Relaxed structures: P4/nmm SnO(001) on P-1 HfZrO4(001) [baddeleyite (001)]

2 cells of SnO(001) on 1 of HfZrO4(001), with [1-10] along [100]; the film is strained by −3.3% and −4.7% in the plane and +3.5% along its normal. The learned potential PET-MAD placed the film on the substrate, for up to three pairs of terminations. DFT then relaxed up to 6 Å on each side of the interface, with the rest of the substrate held and the rest of the film rigid, and the same atoms of each slab alone.

The strained slab of P4/nmm SnO(001) alone (20 O and 20 Sn atoms), relaxed in r2SCAN+rVV10:
40
Lattice="5.1182 0 0 0.0125 5.1936 0 0 0 35.84" pbc="T T F"
Sn 2.511 1.412 6.671
Sn 5.076 4.009 6.671
O 1.228 0.113 7.875
O 3.787 0.113 7.88
O 1.234 2.71 7.881
O 3.793 2.71 7.875
Sn 5.07 1.411 9.081
Sn 2.517 4.008 9.08
Sn 2.511 1.407 11.767
Sn 5.076 4.004 11.767
O 1.228 0.107 12.966
O 3.787 0.109 12.969
O 1.234 2.706 12.969
O 3.794 2.704 12.966
Sn 5.071 1.407 14.169
Sn 2.518 4.003 14.169
Sn 2.511 1.407 16.702
Sn 5.076 4.004 16.702
O 1.228 0.107 17.901
O 3.787 0.109 17.905
O 1.234 2.706 17.905
O 3.794 2.704 17.901
Sn 5.071 1.407 19.105
Sn 2.518 4.003 19.105
Sn 2.511 1.407 21.638
Sn 5.076 4.004 21.638
O 1.228 0.107 22.837
O 3.787 0.109 22.84
O 1.234 2.706 22.84
O 3.794 2.704 22.837
Sn 5.071 1.407 24.04
Sn 2.518 4.003 24.04
Sn 2.509 1.416 26.821
Sn 5.074 4.013 26.821
O 1.225 0.116 28.019
O 3.784 0.118 28.024
O 1.232 2.714 28.024
O 3.79 2.713 28.019
Sn 5.069 1.416 29.236
Sn 2.516 4.013 29.236

The interface (8 Hf, 52 O, 20 Sn and 8 Zr atoms), relaxed in r2SCAN+rVV10:
88
Lattice="5.1182 0 0 0.0125 5.1936 0 0 0 60.48" pbc="T T F"
O 3.239 4.133 7.791
O 0.469 1.612 8.112
Hf 2.005 2.866 8.715
Zr 4.379 0.219 8.92
O 0.769 4.178 9.456
O 2.803 1.336 9.851
O 3.156 3.843 10.374
O 5.11 0.973 10.891
Zr 1.675 5.004 11.284
Hf 3.931 2.415 11.667
O 0.477 3.546 12.031
O 2.356 1.329 12.618
O 2.816 3.974 12.934
O 4.668 1.769 13.606
Hf 1.277 2.839 13.883
Zr 3.487 0.25 14.311
O 0.108 4.355 14.586
O 1.907 1.379 15.298
O 2.418 3.871 15.514
O 4.216 0.894 16.226
Zr 0.838 4.999 16.502
Hf 3.048 2.41 16.929
O 4.775 3.48 17.207
O 1.483 1.296 17.91
O 1.979 3.943 18.126
O 3.805 1.758 18.83
Hf 0.415 2.828 19.107
Zr 2.624 0.239 19.535
O 4.364 4.344 19.81
O 1.045 1.368 20.522
O 1.555 3.859 20.738
O 3.354 0.883 21.45
Zr 5.094 4.988 21.725
Hf 2.185 2.399 22.153
O 3.913 3.469 22.43
O 0.637 1.27 23.116
O 1.109 3.915 23.408
O 2.976 1.706 24.009
Hf 4.65 2.82 24.361
Zr 1.773 0.242 24.758
O 3.485 4.293 25.102
O 0.271 1.394 25.695
O 0.689 3.896 26.153
O 2.657 1.061 26.568
Zr 4.206 5.02 27.051
Hf 1.429 2.369 27.363
O 3.031 3.631 27.876
O 0.155 1.072 28.284
Sn 2.89 1.193 30.018
Sn 0.41 3.743 30.047
O 4.203 5.047 31.101
O 4.2 2.46 31.173
O 1.642 5.05 31.246
O 1.638 2.464 31.356
Sn 0.325 1.141 32.412
Sn 2.954 3.776 32.418
Sn 2.917 1.16 34.98
Sn 0.364 3.756 34.98
O 1.64 2.458 36.183
O 4.199 2.456 36.179
O 1.647 5.053 36.179
O 4.205 5.055 36.183
Sn 0.359 1.159 37.383
Sn 2.924 3.756 37.383
Sn 2.917 1.16 39.916
Sn 0.364 3.756 39.916
O 1.64 2.458 41.118
O 4.199 2.456 41.115
O 1.647 5.053 41.115
O 4.205 5.055 41.118
Sn 0.359 1.159 42.318
Sn 2.924 3.756 42.318
Sn 2.917 1.16 44.851
Sn 0.364 3.756 44.851
O 1.64 2.458 46.054
O 4.199 2.456 46.05
O 1.647 5.053 46.05
O 4.205 5.055 46.054
Sn 0.359 1.159 47.254
Sn 2.924 3.756 47.254
Sn 2.914 1.168 50.035
Sn 0.362 3.765 50.035
O 1.637 2.466 51.238
O 4.196 2.465 51.232
O 1.643 5.062 51.232
O 4.203 5.063 51.238
Sn 0.356 1.168 52.45
Sn 2.922 3.765 52.45
